Relaxed point defects in ZrTiC2 (R-3m)

Each is one defect in a periodic cell, named by the atoms that it adds and removes. Nearby atoms may have rearranged, and its site needn't be the most stable one. Unless it was free, the lattice is the bulk crystal's, which may come from another functional.

S in place of one C atom (C29STi15Zr15), relaxed in r2SCAN:
60
Lattice="-3.209 -7.4108 5.2118 -8.0224 0.9263 5.2118 -8.0224 -0.9263 -5.2118" pbc="T T T"
Zr -8.024 -0.928 -5.197
Ti -9.769 -1.943 -2.679
Ti -6.277 -1.937 -2.678
C -9.634 -3.71 -1.385
C -11.242 -0.933 -1.387
S -8.023 -0.924 -1.447
C -4.804 -0.934 -1.385
Zr -9.625 -5.566 -0.016
Zr -11.228 -2.779 -0.017
Zr -4.817 -2.789 -0.001
Zr -8.023 -2.86 0.084
C -12.853 -7.403 1.372
C -9.611 -7.403 1.372
C -14.442 -4.633 1.382
C -11.236 -4.614 1.373
C -8.018 -4.644 1.394
C -4.81 -4.63 1.389
C -16.046 -1.871 1.375
C -12.822 -1.865 1.375
C -9.629 -1.854 1.389
C -6.415 -1.85 1.389
C -3.224 -1.863 1.375
Ti -11.226 -6.315 2.542
Ti -14.432 -6.475 2.602
Ti -8.03 -6.487 2.61
Ti -16.043 -3.708 2.596
Ti -12.839 -3.707 2.605
Ti -9.623 -3.69 2.624
Ti -6.409 -3.717 2.618
Ti -3.22 -3.732 2.603
Ti -11.22 -0.934 2.623
Ti -8.019 -0.917 2.621
Ti -4.827 -0.932 2.618
C -16.047 -5.559 3.826
C -6.416 -5.557 3.824
C -3.209 -5.558 3.825
C -12.834 -5.546 3.827
C -9.628 -5.545 3.825
C -14.431 -2.785 3.825
C -11.224 -2.774 3.83
C -8.025 -2.781 3.829
C -4.82 -2.782 3.827
C -9.625 0.002 3.831
C -6.42 -0.002 3.83
Zr -16.051 -7.404 5.195
Zr -6.412 -7.405 5.202
Zr -14.442 -4.634 5.215
Zr -11.231 -4.625 5.224
Zr -8.016 -4.621 5.217
Zr -4.82 -4.629 5.202
Zr -9.625 -1.862 5.2
Zr -6.42 -1.86 5.195
Zr -12.904 -7.367 5.302
Zr -9.558 -7.367 5.303
C -14.45 -6.474 6.604
C -11.232 -6.485 6.602
C -8.012 -6.474 6.605
C -9.627 -3.709 6.598
Ti -12.838 -5.549 7.836
Ti -9.626 -5.54 7.831
